Relaxed structures from a DFT study of these cases:
- a single Ru adatom on a free monolayer of MoS2, with one top S in 16 missing
- a 2-atom Ru cluster on a free monolayer of MoS2, with one top S in 16 missing
- a 3-atom Ru cluster on a free monolayer of MoS2, with one top S in 16 missing
- a 4-atom Ru cluster on a free monolayer of MoS2, with one top S in 16 missing
- a 5-atom Ru cluster on a free monolayer of MoS2, with one top S in 16 missing
- a 6-atom Ru cluster on a free monolayer of MoS2, with one top S in 16 missing

They can include metastable forms and reference structures, such as a clean host or a free molecule. Learned potentials proposed many of the starting structures, and made any amorphous part.

A slab (Mo16RuS31, net moment 2 μB), relaxed in r2SCAN+rVV10 with the first atom held:
48
Lattice="12.6927 0 0 -6.3464 10.9922 0 0 0 21.7" pbc="T T F"
S 1.587 0.916 2.052
S 7.937 6.379 2.05
S 6.336 9.146 2.004
S 4.752 0.904 2.11
S 7.919 0.904 2.106
S 11.087 0.92 2.052
S 3.175 3.643 2.106
S 6.335 3.646 2.109
S 9.504 3.644 2.097
S -0.007 3.659 2.082
S -1.587 6.393 2.084
S 1.569 6.39 2.081
S 4.743 6.381 2.052
S -3.161 9.144 2.05
S 3.143 9.146 2.052
S -0.008 9.154 2.099
Mo -0.01 1.811 3.617
Mo 9.515 1.811 3.649
Mo -1.597 4.563 3.643
Mo 1.58 4.564 3.646
Mo 7.922 4.572 3.649
Mo -3.189 7.317 3.617
Mo -0.008 7.315 3.644
Mo 3.168 7.317 3.617
Mo 6.339 7.335 3.56
Mo -4.786 10.049 3.561
Mo 4.774 10.048 3.559
Mo 3.156 1.807 3.656
Mo 6.336 1.817 3.668
Mo 4.756 4.577 3.656
Mo -1.603 10.059 3.65
Mo 1.586 10.06 3.65
S 1.521 0.827 5.176
S 11.144 0.838 5.166
S 4.74 0.894 5.216
S 7.935 0.895 5.214
S -0.009 3.637 5.189
S 3.162 3.651 5.208
S 6.339 3.662 5.215
S 9.513 3.65 5.204
S -1.606 6.403 5.187
S 1.588 6.404 5.189
S 4.786 6.486 5.175
S 7.893 6.465 5.168
S -3.259 9.138 5.17
S -0.008 9.143 5.205
S 3.245 9.135 5.167
Ru 6.323 9.148 5.479

A slab (Mo16RuS31, net moment 2 μB), relaxed in PBEsol with the first atom held:
48
Lattice="12.6927 0 0 -6.3464 10.9922 0 0 0 21.7" pbc="T T F"
S 1.587 0.916 2.052
S 6.335 9.141 1.998
S 4.751 0.901 2.116
S 7.915 0.899 2.113
S 11.082 0.918 2.057
S 3.172 3.638 2.11
S 6.332 3.639 2.115
S 9.501 3.639 2.103
S -0.011 3.659 2.084
S -1.588 6.386 2.087
S 1.561 6.383 2.081
S 4.737 6.372 2.051
S 7.935 6.37 2.053
S -3.159 9.14 2.052
S -0.011 9.15 2.104
S 3.136 9.142 2.055
Mo 6.333 7.328 3.549
Mo -0.013 1.809 3.61
Mo 9.514 1.806 3.647
Mo -1.6 4.559 3.641
Mo 1.576 4.559 3.641
Mo 7.92 4.569 3.647
Mo -3.193 7.313 3.609
Mo -0.012 7.31 3.641
Mo 3.161 7.309 3.608
Mo -4.787 10.049 3.551
Mo 4.773 10.04 3.552
Mo -1.607 10.054 3.648
Mo 1.584 10.053 3.648
Mo 3.152 1.803 3.653
Mo 6.334 1.813 3.668
Mo 4.752 4.574 3.652
S 1.515 0.822 5.161
S 11.149 0.829 5.151
S 4.736 0.888 5.205
S 7.935 0.888 5.204
S -0.012 3.632 5.176
S 3.159 3.646 5.196
S 9.509 3.645 5.194
S 6.335 3.66 5.205
S -1.613 6.401 5.174
S 1.585 6.398 5.176
S 4.78 6.485 5.159
S 7.886 6.468 5.153
S -3.268 9.133 5.155
S -0.011 9.138 5.194
S 3.25 9.123 5.152
Ru 6.319 9.141 5.42

A slab (Mo16RuS31, net moment 2 μB), relaxed in rev-vdW-DF2 with the first atom held:
48
Lattice="12.6927 0 0 -6.3464 10.9922 0 0 0 21.7" pbc="T T F"
S 1.587 0.916 2.052
S 6.336 9.145 2.001
S 4.752 0.903 2.107
S 7.92 0.902 2.104
S 11.087 0.92 2.055
S 3.174 3.643 2.104
S 6.335 3.646 2.106
S 9.505 3.643 2.097
S -0.008 3.658 2.082
S -1.588 6.393 2.085
S 1.568 6.391 2.08
S 4.741 6.381 2.052
S 7.938 6.378 2.052
S -3.161 9.143 2.052
S 3.143 9.145 2.054
S -0.008 9.153 2.099
Mo -0.01 1.812 3.63
Mo -3.19 7.317 3.63
Mo 3.165 7.315 3.629
Mo 6.337 7.335 3.571
Mo 4.777 10.044 3.574
Mo -4.786 10.05 3.574
Mo 3.157 1.807 3.665
Mo 6.337 1.817 3.676
Mo 9.515 1.812 3.661
Mo -1.597 4.563 3.655
Mo 1.579 4.564 3.656
Mo 4.755 4.577 3.665
Mo 7.922 4.571 3.659
Mo -0.008 7.315 3.656
Mo -1.603 10.059 3.661
Mo 1.586 10.059 3.662
S 1.525 0.83 5.199
S 11.144 0.838 5.189
S 4.742 0.894 5.236
S 7.934 0.895 5.236
S -0.009 3.638 5.211
S 3.163 3.65 5.229
S 9.511 3.65 5.227
S 6.339 3.661 5.236
S -1.607 6.403 5.21
S 1.586 6.401 5.212
S 4.784 6.482 5.198
S 7.89 6.464 5.19
S -3.259 9.14 5.194
S -0.009 9.144 5.228
S 3.246 9.132 5.191
Ru 6.32 9.145 5.475

A slab (Mo16Ru2S31, net moment 6 μB), relaxed in r2SCAN+rVV10 with the first atom held:
49
Lattice="12.6927 0 0 -6.3464 10.9922 0 0 0 21.7" pbc="T T F"
S 1.587 0.916 2.052
S 11.067 0.905 2.036
S 4.755 6.414 2.029
S 7.897 6.415 2.036
S -3.196 9.177 2.033
S 3.157 9.19 2.035
S 6.33 9.17 1.982
S 4.737 0.929 2.108
S 7.904 0.928 2.086
S -0.02 3.664 2.07
S 3.16 3.67 2.095
S 6.328 3.672 2.086
S 9.489 3.669 2.076
S -1.612 6.416 2.061
S 1.563 6.417 2.06
S -0.02 9.179 2.074
Mo 6.31 7.389 3.544
Mo -0.033 1.8 3.601
Mo 3.137 1.836 3.633
Mo 9.501 1.829 3.628
Mo -1.611 4.584 3.624
Mo 1.562 4.592 3.63
Mo 4.758 4.609 3.634
Mo 7.907 4.6 3.632
Mo -3.218 7.345 3.597
Mo -0.023 7.339 3.617
Mo 3.175 7.351 3.592
Mo 4.785 10.049 3.553
Mo -4.822 10.058 3.554
Mo -1.62 10.075 3.632
Mo 1.578 10.085 3.629
Mo 6.331 1.853 3.651
S 11.109 0.847 5.15
S 7.864 6.5 5.144
S -3.272 9.161 5.146
S 3.235 9.161 5.148
S 1.457 0.782 5.2
S 4.758 0.9 5.237
S 7.927 0.918 5.194
S -0.024 3.643 5.165
S 3.159 3.731 5.23
S 6.329 3.693 5.202
S 9.501 3.675 5.184
S -1.625 6.428 5.162
S 1.578 6.443 5.162
S 4.781 6.516 5.152
S -0.017 9.157 5.181
Ru 3.05 1.796 6.479
Ru 3.182 1.537 8.74

A slab (Mo16Ru2S31, net moment 2 μB), relaxed in r2SCAN+rVV10 with the first atom held:
49
Lattice="12.6927 0 0 -6.3464 10.9922 0 0 0 21.7" pbc="T T F"
S 1.587 0.916 2.052
S 6.342 3.652 2.042
S -1.587 6.402 2.048
S 1.577 6.402 2.048
S 4.727 6.396 2.018
S 7.956 6.396 2.018
S -3.172 9.158 2.043
S 3.163 9.158 2.043
S 4.752 0.913 2.062
S 7.931 0.913 2.062
S 11.097 0.916 2.052
S 3.171 3.649 2.057
S 9.512 3.649 2.057
S -0.004 3.655 2.061
S 6.342 9.145 2.074
S -0.005 9.161 2.057
Mo 6.342 7.282 3.528
Mo -0.005 1.823 3.613
Mo 3.173 1.828 3.622
Mo 6.342 1.831 3.616
Mo 9.511 1.828 3.622
Mo -1.595 4.574 3.611
Mo 1.586 4.574 3.611
Mo 4.769 4.569 3.595
Mo 7.914 4.569 3.595
Mo -3.174 7.335 3.603
Mo -0.005 7.322 3.603
Mo 3.164 7.335 3.603
Mo -4.778 10.101 3.594
Mo -1.593 10.074 3.613
Mo 1.584 10.074 3.613
Mo 4.769 10.101 3.595
S 1.573 0.921 5.212
S 4.764 0.911 5.172
S 7.92 0.911 5.172
S 11.111 0.921 5.213
S -0.005 3.664 5.163
S 3.183 3.673 5.163
S 6.342 3.668 5.171
S 9.501 3.672 5.163
S -1.588 6.411 5.155
S 1.579 6.411 5.155
S 4.751 6.46 5.164
S 7.932 6.459 5.164
S -3.212 9.157 5.152
S -0.005 9.153 5.166
S 3.202 9.157 5.152
Ru 6.342 10.098 5.757
Ru 6.342 7.882 6.044

A slab (Mo16Ru2S31, net moment 4 μB), relaxed in r2SCAN+rVV10 with the first atom held:
49
Lattice="12.6927 0 0 -6.3464 10.9922 0 0 0 21.7" pbc="T T F"
S 1.587 0.916 2.052
S 11.071 0.907 2.032
S 4.767 6.418 2.047
S -3.198 9.188 2.036
S 3.161 9.185 2.035
S 6.337 9.177 1.998
S 4.758 0.927 2.092
S 7.919 0.927 2.084
S -0.022 3.67 2.063
S 3.166 3.672 2.092
S 6.33 3.679 2.091
S 9.49 3.672 2.079
S -1.609 6.42 2.064
S 1.572 6.42 2.059
S 7.891 6.421 2.052
S -0.01 9.173 2.071
Mo -0.031 1.807 3.586
Mo 3.155 1.837 3.61
Mo 9.511 1.83 3.627
Mo 6.345 1.859 3.645
Mo -1.61 4.587 3.623
Mo 1.564 4.591 3.62
Mo 4.752 4.604 3.647
Mo 7.909 4.601 3.64
Mo -0.016 7.337 3.617
Mo -3.213 7.352 3.602
Mo 3.178 7.35 3.597
Mo 6.322 7.402 3.567
Mo -4.809 10.06 3.571
Mo -1.618 10.066 3.624
Mo 1.583 10.084 3.628
Mo 4.779 10.052 3.552
S 11.125 0.849 5.149
S 1.493 0.824 5.206
S 4.768 0.894 5.192
S 7.939 0.918 5.19
S -0.02 3.642 5.157
S 6.331 3.687 5.206
S 9.508 3.673 5.186
S -1.619 6.429 5.163
S 1.583 6.434 5.162
S 4.779 6.51 5.161
S 7.876 6.501 5.155
S -3.261 9.166 5.157
S -0.011 9.155 5.177
S 3.237 9.162 5.152
S 3.143 3.724 5.259
Ru 3.161 1.736 6.45
Ru 3.752 1.054 8.513

A slab (Mo16Ru2S31), relaxed in PBEsol with the first atom held:
49
Lattice="12.6927 0 0 -6.3464 10.9922 0 0 0 21.7" pbc="T T F"
S 1.587 0.916 2.052
S 4.714 6.37 2.026
S 7.945 6.37 2.026
S -3.163 9.122 2.019
S -0.017 9.13 2.044
S 3.129 9.122 2.019
S 4.741 0.909 2.069
S 7.918 0.909 2.069
S 11.072 0.916 2.053
S -0.017 3.622 2.084
S 3.165 3.634 2.081
S 6.329 3.646 2.068
S 9.494 3.634 2.082
S -1.598 6.365 2.056
S 1.565 6.365 2.056
S 6.329 9.138 2.071
Mo 6.329 7.272 3.518
Mo -4.747 10.08 3.548
Mo 4.714 10.08 3.549
Mo -0.017 1.783 3.619
Mo 3.162 1.812 3.634
Mo 6.329 1.817 3.62
Mo 9.497 1.812 3.634
Mo -1.607 4.547 3.624
Mo 1.573 4.547 3.623
Mo 4.756 4.559 3.615
Mo 7.903 4.559 3.615
Mo -3.184 7.314 3.596
Mo -0.017 7.297 3.596
Mo 3.15 7.315 3.596
Mo -1.598 10.05 3.592
Mo 1.564 10.051 3.592
S -1.598 6.395 5.146
S 1.564 6.395 5.146
S -3.212 9.15 5.121
S -0.017 9.132 5.142
S 3.178 9.15 5.121
S 1.571 0.855 5.199
S 4.757 0.881 5.16
S 7.902 0.881 5.16
S 11.088 0.856 5.199
S -0.017 3.621 5.165
S 3.171 3.654 5.171
S 6.329 3.651 5.179
S 9.488 3.655 5.171
S 4.742 6.474 5.163
S 7.917 6.474 5.163
Ru 6.329 10.155 5.689
Ru 6.329 7.977 5.964

A slab (Mo16Ru2S31), relaxed in rev-vdW-DF2 with the first atom held:
49
Lattice="12.6927 0 0 -6.3464 10.9922 0 0 0 21.7" pbc="T T F"
S 1.587 0.916 2.052
S 4.729 6.387 2.029
S 7.943 6.387 2.029
S -3.167 9.138 2.027
S -0.01 9.143 2.046
S 3.146 9.138 2.027
S 4.747 0.911 2.064
S 7.926 0.911 2.064
S 11.085 0.917 2.052
S -0.01 3.637 2.075
S 3.168 3.642 2.071
S 9.504 3.642 2.071
S 6.336 3.651 2.057
S -1.594 6.383 2.054
S 1.574 6.383 2.054
S 6.336 9.143 2.074
Mo -0.01 1.8 3.632
Mo 3.168 1.82 3.644
Mo 6.336 1.824 3.632
Mo 9.505 1.82 3.644
Mo -1.6 4.561 3.635
Mo 1.58 4.561 3.635
Mo 4.764 4.565 3.623
Mo 7.909 4.565 3.623
Mo -3.18 7.325 3.615
Mo -0.01 7.309 3.614
Mo 3.16 7.325 3.615
Mo 6.336 7.287 3.554
Mo -4.758 10.086 3.582
Mo -1.594 10.062 3.614
Mo 1.574 10.062 3.614
Mo 4.738 10.087 3.582
S 1.576 0.879 5.237
S 4.762 0.894 5.195
S 7.91 0.895 5.195
S 11.096 0.879 5.236
S -0.01 3.639 5.196
S 3.176 3.662 5.2
S 6.336 3.658 5.208
S 9.496 3.662 5.2
S -1.592 6.404 5.182
S 1.572 6.404 5.182
S 4.738 6.462 5.204
S 7.934 6.462 5.205
S -0.01 9.143 5.182
S -3.209 9.159 5.164
S 3.189 9.159 5.164
Ru 6.336 10.14 5.782
Ru 6.336 7.961 6.048

A slab (Mo16Ru2S31, net moment 2 μB), relaxed in PBEsol with the first atom held:
49
Lattice="12.6927 0 0 -6.3464 10.9922 0 0 0 21.7" pbc="T T F"
S 1.587 0.916 2.052
S 7.905 0.92 2.034
S 11.058 0.912 2.023
S -0.081 3.649 2.028
S 3.117 3.661 2.042
S -1.667 6.4 2.022
S 1.539 6.43 1.99
S 4.743 6.439 1.991
S 7.84 6.39 2.033
S -3.259 9.165 2.004
S -0.039 9.167 2.002
S 3.153 9.203 1.993
S 6.317 9.179 1.989
S 4.708 0.903 2.051
S 6.288 3.664 2.074
S 9.431 3.662 2.067
Mo 1.503 4.607 3.546
Mo -0.053 7.333 3.541
Mo 3.149 7.359 3.532
Mo 6.29 7.39 3.535
Mo 4.761 10.066 3.529
Mo -0.037 1.823 3.58
Mo 3.163 1.849 3.587
Mo 6.311 1.798 3.584
Mo 9.48 1.819 3.601
Mo -1.657 4.576 3.587
Mo 4.685 4.63 3.574
Mo 7.859 4.585 3.634
Mo -3.26 7.336 3.562
Mo -1.643 10.031 3.559
Mo -4.828 10.054 3.552
Mo 1.556 10.076 3.566
S 7.9 0.896 5.138
S 11.107 0.856 5.116
S -0.051 3.668 5.114
S -1.649 6.429 5.101
S 1.54 6.449 5.08
S 4.728 6.506 5.098
S 7.835 6.49 5.122
S -3.278 9.145 5.107
S -0.035 9.133 5.103
S 3.196 9.162 5.087
S 4.823 0.782 5.188
S 1.549 0.885 5.154
S 6.202 3.636 5.174
S 9.468 3.659 5.154
S 3.071 3.85 5.185
Ru 3.391 2.007 6.326
Ru 5.316 2.976 7.075

A slab (Mo16Ru2S31, net moment 4 μB), relaxed in rev-vdW-DF2 with the first atom held:
49
Lattice="12.6927 0 0 -6.3464 10.9922 0 0 0 21.7" pbc="T T F"
S 1.587 0.916 2.052
S 11.066 0.903 2.025
S 4.762 6.41 2.042
S 7.888 6.415 2.045
S -3.201 9.185 2.031
S 3.156 9.181 2.031
S 6.332 9.172 1.991
S 4.748 0.925 2.094
S 7.911 0.923 2.076
S -0.026 3.667 2.056
S 3.163 3.659 2.093
S 6.326 3.675 2.083
S 9.486 3.668 2.07
S -1.614 6.417 2.056
S 1.568 6.414 2.053
S -0.018 9.17 2.065
Mo -0.037 1.806 3.591
Mo 3.15 1.829 3.634
Mo 9.507 1.827 3.629
Mo -1.615 4.584 3.626
Mo 1.558 4.585 3.626
Mo 7.906 4.597 3.644
Mo -3.218 7.349 3.607
Mo -0.02 7.332 3.62
Mo 3.173 7.344 3.602
Mo 6.319 7.394 3.571
Mo -4.813 10.057 3.577
Mo -1.625 10.061 3.634
Mo 1.577 10.079 3.633
Mo 4.776 10.05 3.558
Mo 6.341 1.859 3.651
Mo 4.749 4.596 3.653
S 1.475 0.818 5.224
S 11.117 0.848 5.166
S 4.785 0.882 5.22
S 7.937 0.915 5.204
S -0.027 3.639 5.174
S 6.329 3.684 5.223
S 9.505 3.668 5.201
S -1.623 6.426 5.178
S 1.578 6.431 5.178
S 4.775 6.504 5.177
S 7.872 6.495 5.171
S -0.014 9.147 5.194
S -3.268 9.162 5.177
S 3.231 9.158 5.167
S 3.137 3.721 5.28
Ru 3.157 1.72 6.49
Ru 3.674 1.072 8.57

A slab (Mo16Ru3S31, net moment 4 μB), relaxed in r2SCAN+rVV10 with the first atom held:
50
Lattice="12.6927 0 0 -6.3464 10.9922 0 0 0 21.7" pbc="T T F"
S 1.587 0.916 2.052
S 4.768 0.925 2.04
S 7.934 0.929 2.035
S 11.12 0.916 2.049
S 0.009 3.671 2.031
S 3.194 3.666 2.039
S 6.355 3.671 2.048
S 9.518 3.669 2.038
S -1.582 6.421 2.029
S 1.6 6.42 2.029
S -3.177 9.167 2.05
S 0.009 9.173 2.031
S 3.194 9.166 2.048
S 4.777 6.425 2.059
S 7.929 6.425 2.059
S 6.354 9.167 2.18
Mo 3.193 1.836 3.601
Mo 6.352 1.838 3.607
Mo 9.513 1.835 3.593
Mo 0.009 1.855 3.606
Mo -1.578 4.587 3.586
Mo 1.597 4.588 3.585
Mo 4.773 4.576 3.609
Mo 7.938 4.576 3.606
Mo -3.16 7.328 3.602
Mo 0.01 7.336 3.584
Mo 3.177 7.327 3.603
Mo 6.354 7.295 3.647
Mo -4.713 10.105 3.633
Mo -1.572 10.094 3.592
Mo 1.593 10.099 3.588
Mo 4.729 10.107 3.629
S 0.009 3.695 5.146
S 3.178 3.666 5.147
S 9.531 3.665 5.148
S -1.562 6.411 5.142
S 1.579 6.41 5.142
S 0.012 9.17 5.141
S 4.77 0.919 5.163
S 7.939 0.922 5.161
S 1.57 0.96 5.19
S 11.135 0.969 5.188
S 6.357 3.662 5.167
S 4.73 6.413 5.192
S 7.981 6.411 5.19
S -3.134 9.131 5.185
S 3.153 9.13 5.187
Ru -5.106 9.841 6.233
Ru 5.094 9.874 6.22
Ru 6.354 7.874 6.274

A slab (Mo16Ru3S31, net moment 2 μB), relaxed in r2SCAN+rVV10 with the first atom held:
50
Lattice="12.6927 0 0 -6.3464 10.9922 0 0 0 21.7" pbc="T T F"
S 1.587 0.916 2.052
S 3.158 3.567 2.111
S 4.669 6.253 2.052
S 11.141 0.745 2.208
S 4.804 0.794 2.153
S 7.981 0.782 2.18
S 6.382 3.528 2.153
S 9.546 3.513 2.195
S -0.02 3.565 2.174
S -1.591 6.309 2.216
S 1.57 6.32 2.174
S 7.982 6.252 2.155
S -3.101 9.04 2.155
S 6.418 9.013 2.209
S 0.053 9.055 2.195
S 3.247 9.057 2.208
Mo 6.269 7.019 3.632
Mo -4.622 10.139 3.632
Mo 0.042 1.721 3.727
Mo 6.38 1.707 3.719
Mo 9.54 1.676 3.748
Mo 3.19 1.76 3.671
Mo 4.739 4.443 3.671
Mo 7.956 4.442 3.731
Mo 1.592 4.472 3.706
Mo 3.198 7.189 3.727
Mo -1.547 9.967 3.731
Mo 1.641 9.978 3.748
Mo -1.583 4.463 3.755
Mo -3.17 7.221 3.78
Mo 0.012 7.225 3.755
Mo 4.865 9.91 3.754
Ru 7.022 8.664 5.21
S 4.773 0.828 5.253
S 7.953 0.799 5.315
S 1.643 0.869 5.259
S 6.338 3.539 5.253
S 9.529 3.524 5.302
S 0.025 3.558 5.282
S 3.183 3.553 5.25
S 4.737 6.229 5.259
S -1.571 6.298 5.316
S 1.6 6.286 5.282
S 7.911 6.304 5.319
S -3.182 9.075 5.319
S 0.035 9.064 5.302
S 11.194 0.777 5.354
S 3.246 8.995 5.354
Ru 5.135 9.754 6.452
Ru 6.721 8.836 7.69

A slab (Mo16Ru3S31, net moment 4 μB), relaxed in r2SCAN+rVV10 with the first atom held:
50
Lattice="12.6927 0 0 -6.3464 10.9922 0 0 0 21.7" pbc="T T F"
S 1.587 0.916 2.052
S 4.764 0.928 2.04
S 7.93 0.927 2.031
S 11.116 0.916 2.044
S 0 3.675 2.026
S 3.185 3.667 2.038
S 6.347 3.67 2.041
S 9.514 3.67 2.032
S -1.591 6.423 2.026
S 1.588 6.421 2.025
S 0.001 9.177 2.03
S 3.187 9.165 2.045
S 4.769 6.427 2.054
S 7.923 6.43 2.053
S -3.184 9.174 2.051
S 6.349 9.169 2.176
Mo 3.188 1.84 3.601
Mo 6.351 1.839 3.603
Mo 9.507 1.834 3.586
Mo 0.006 1.858 3.598
Mo -1.586 4.59 3.583
Mo 1.588 4.589 3.582
Mo 4.769 4.579 3.602
Mo 7.929 4.578 3.596
Mo -3.168 7.335 3.597
Mo 0 7.338 3.58
Mo 3.164 7.324 3.6
Mo 6.346 7.296 3.638
Mo -4.723 10.107 3.636
Mo -1.578 10.097 3.595
Mo 1.587 10.101 3.585
Mo 4.723 10.107 3.623
S 0.002 3.695 5.141
S 3.174 3.673 5.146
S 9.522 3.665 5.139
S -1.571 6.414 5.137
S 1.568 6.41 5.141
S 0.008 9.171 5.138
S 4.769 0.925 5.161
S 7.938 0.923 5.158
S 1.569 0.966 5.184
S 11.136 0.974 5.184
S 6.351 3.666 5.16
S 4.718 6.415 5.184
S 7.974 6.411 5.182
S -3.143 9.139 5.182
S 3.146 9.122 5.184
Ru 5.083 9.896 6.197
Ru 6.376 7.836 6.261
Ru -5.16 9.816 6.253

A slab (Mo16Ru3S31, net moment 4 μB), relaxed in r2SCAN+rVV10 with the first atom held:
50
Lattice="12.6927 0 0 -6.3464 10.9922 0 0 0 21.7" pbc="T T F"
S 1.587 0.916 2.052
S 11.071 0.919 2.05
S 4.745 0.881 2.108
S 7.913 0.882 2.108
S -0.017 3.635 2.126
S 3.171 3.642 2.126
S 6.329 3.631 2.121
S 9.485 3.642 2.126
S -1.612 6.365 2.131
S 1.576 6.364 2.13
S -3.15 9.075 2.065
S -0.018 9.106 2.103
S 3.114 9.075 2.062
S 6.329 9.125 2.097
S 4.78 6.402 2.171
S 7.878 6.403 2.172
Mo -0.018 1.771 3.64
Mo -4.733 10.07 3.563
Mo 4.696 10.071 3.559
Mo 3.154 1.795 3.659
Mo 6.329 1.791 3.672
Mo 9.504 1.795 3.659
Mo -1.611 4.538 3.684
Mo 1.575 4.538 3.684
Mo 4.769 4.534 3.686
Mo 7.888 4.534 3.686
Mo -3.192 7.297 3.696
Mo -0.018 7.285 3.675
Mo 3.156 7.297 3.694
Mo 6.328 7.377 3.727
Mo -1.602 10.03 3.652
Mo 1.566 10.03 3.65
S 1.537 0.815 5.211
S 11.124 0.812 5.21
S 4.738 0.867 5.213
S 7.92 0.867 5.212
S -0.018 3.596 5.218
S 3.16 3.612 5.232
S 9.498 3.611 5.232
S -1.594 6.371 5.237
S 1.559 6.371 5.237
S -3.228 9.143 5.194
S -0.017 9.127 5.218
S 3.193 9.143 5.191
S 6.328 3.609 5.254
S 4.726 6.384 5.294
S 7.932 6.383 5.295
Ru 6.325 9.643 5.54
Ru 6.331 7.508 6.561
Ru 6.345 9.128 8.062

A slab (Mo16Ru3S31, net moment 4 μB), relaxed in PBEsol with the first atom held:
50
Lattice="12.6927 0 0 -6.3464 10.9922 0 0 0 21.7" pbc="T T F"
S 1.587 0.916 2.052
S 4.764 0.926 2.049
S 7.927 0.925 2.038
S 11.115 0.916 2.042
S 0 3.672 2.03
S 3.185 3.662 2.047
S 9.511 3.666 2.039
S -1.591 6.419 2.029
S 1.585 6.416 2.029
S -3.181 9.17 2.049
S -0.001 9.173 2.037
S 3.182 9.16 2.041
S 6.345 3.664 2.05
S 4.766 6.418 2.052
S 7.924 6.42 2.051
S 6.348 9.165 2.16
Mo 3.185 1.834 3.601
Mo 6.349 1.835 3.605
Mo 9.507 1.829 3.584
Mo 0.006 1.853 3.594
Mo -1.588 4.585 3.579
Mo 1.587 4.585 3.58
Mo 4.768 4.576 3.602
Mo 7.926 4.575 3.596
Mo -3.171 7.33 3.589
Mo -0.001 7.334 3.577
Mo 3.163 7.319 3.593
Mo 6.346 7.291 3.618
Mo -4.722 10.102 3.616
Mo -1.581 10.092 3.593
Mo 1.587 10.096 3.582
Mo 4.719 10.104 3.604
S 7.94 0.916 5.149
S 0 3.691 5.13
S 3.171 3.669 5.138
S 9.522 3.661 5.129
S -1.575 6.411 5.124
S 1.568 6.407 5.129
S 0.008 9.167 5.127
S 1.56 0.948 5.172
S 4.766 0.92 5.153
S 11.14 0.961 5.17
S 6.35 3.663 5.154
S 4.724 6.426 5.172
S 7.968 6.415 5.171
S -3.151 9.134 5.17
S 3.153 9.116 5.169
Ru 5.092 9.882 6.148
Ru 6.385 7.824 6.219
Ru -5.144 9.806 6.212

A slab (Mo16Ru3S31, net moment 4 μB), relaxed in rev-vdW-DF2 with the first atom held:
50
Lattice="12.6927 0 0 -6.3464 10.9922 0 0 0 21.7" pbc="T T F"
S 1.587 0.916 2.052
S 4.765 0.933 2.039
S 7.931 0.932 2.03
S 11.119 0.916 2.043
S 0.002 3.677 2.025
S 3.186 3.671 2.039
S 6.347 3.673 2.041
S 9.514 3.674 2.031
S -1.591 6.428 2.024
S 1.589 6.425 2.024
S -3.186 9.179 2.05
S 0.002 9.18 2.029
S 3.192 9.17 2.042
S 4.774 6.433 2.053
S 7.921 6.434 2.051
S 6.35 9.172 2.16
Mo 3.188 1.842 3.612
Mo 6.352 1.843 3.615
Mo 9.509 1.837 3.596
Mo 0.008 1.859 3.61
Mo -1.585 4.593 3.592
Mo 1.589 4.593 3.593
Mo 4.771 4.584 3.613
Mo 7.928 4.582 3.607
Mo -3.17 7.339 3.605
Mo 0.002 7.342 3.591
Mo 3.167 7.329 3.609
Mo 6.348 7.309 3.647
Mo -4.728 10.106 3.645
Mo -1.578 10.101 3.604
Mo 1.589 10.104 3.594
Mo 4.73 10.107 3.632
S 4.769 0.928 5.184
S 7.941 0.925 5.18
S 1.567 0.966 5.208
S 11.139 0.979 5.208
S 0.003 3.7 5.164
S 3.175 3.677 5.169
S 6.352 3.67 5.185
S 9.523 3.669 5.161
S -1.571 6.418 5.158
S 1.57 6.414 5.162
S 4.721 6.425 5.209
S 7.976 6.415 5.207
S -3.138 9.142 5.205
S 3.145 9.122 5.207
S 0.009 9.176 5.159
Ru 5.082 9.897 6.217
Ru 6.386 7.83 6.29
Ru -5.137 9.818 6.283

A slab (Mo16Ru3S31, net moment 4 μB), relaxed in PBEsol with the first atom held:
50
Lattice="12.6927 0 0 -6.3464 10.9922 0 0 0 21.7" pbc="T T F"
S 1.587 0.916 2.052
S 4.74 0.876 2.114
S 7.908 0.876 2.113
S 11.061 0.915 2.052
S -0.023 3.616 2.141
S 3.169 3.633 2.139
S 6.324 3.627 2.132
S 9.479 3.632 2.139
S -1.615 6.346 2.138
S 1.57 6.346 2.138
S -3.14 9.054 2.058
S -0.023 9.088 2.103
S 3.095 9.053 2.058
S 6.324 9.117 2.093
S 4.774 6.392 2.179
S 7.873 6.392 2.179
Mo -4.718 10.061 3.541
Mo 4.673 10.06 3.541
Mo -0.022 1.746 3.643
Mo -1.602 10.017 3.642
Mo 1.557 10.017 3.642
Mo 3.147 1.785 3.66
Mo 6.324 1.784 3.67
Mo 9.501 1.785 3.66
Mo -1.616 4.522 3.688
Mo 1.571 4.522 3.689
Mo 4.764 4.527 3.693
Mo 7.884 4.527 3.693
Mo -3.193 7.286 3.692
Mo -0.022 7.271 3.673
Mo 3.148 7.285 3.693
Mo 6.324 7.373 3.72
S 1.526 0.777 5.206
S 11.121 0.776 5.206
S 4.734 0.853 5.199
S 7.914 0.853 5.199
S -0.023 3.574 5.212
S 3.156 3.598 5.229
S 6.324 3.598 5.249
S 9.492 3.598 5.229
S -1.598 6.359 5.229
S 1.553 6.359 5.229
S -3.224 9.136 5.174
S -0.023 9.115 5.204
S 3.179 9.135 5.174
S 4.73 6.384 5.281
S 7.918 6.384 5.281
Ru 6.324 9.672 5.482
Ru 6.324 7.539 6.513
Ru 6.325 9.17 7.969
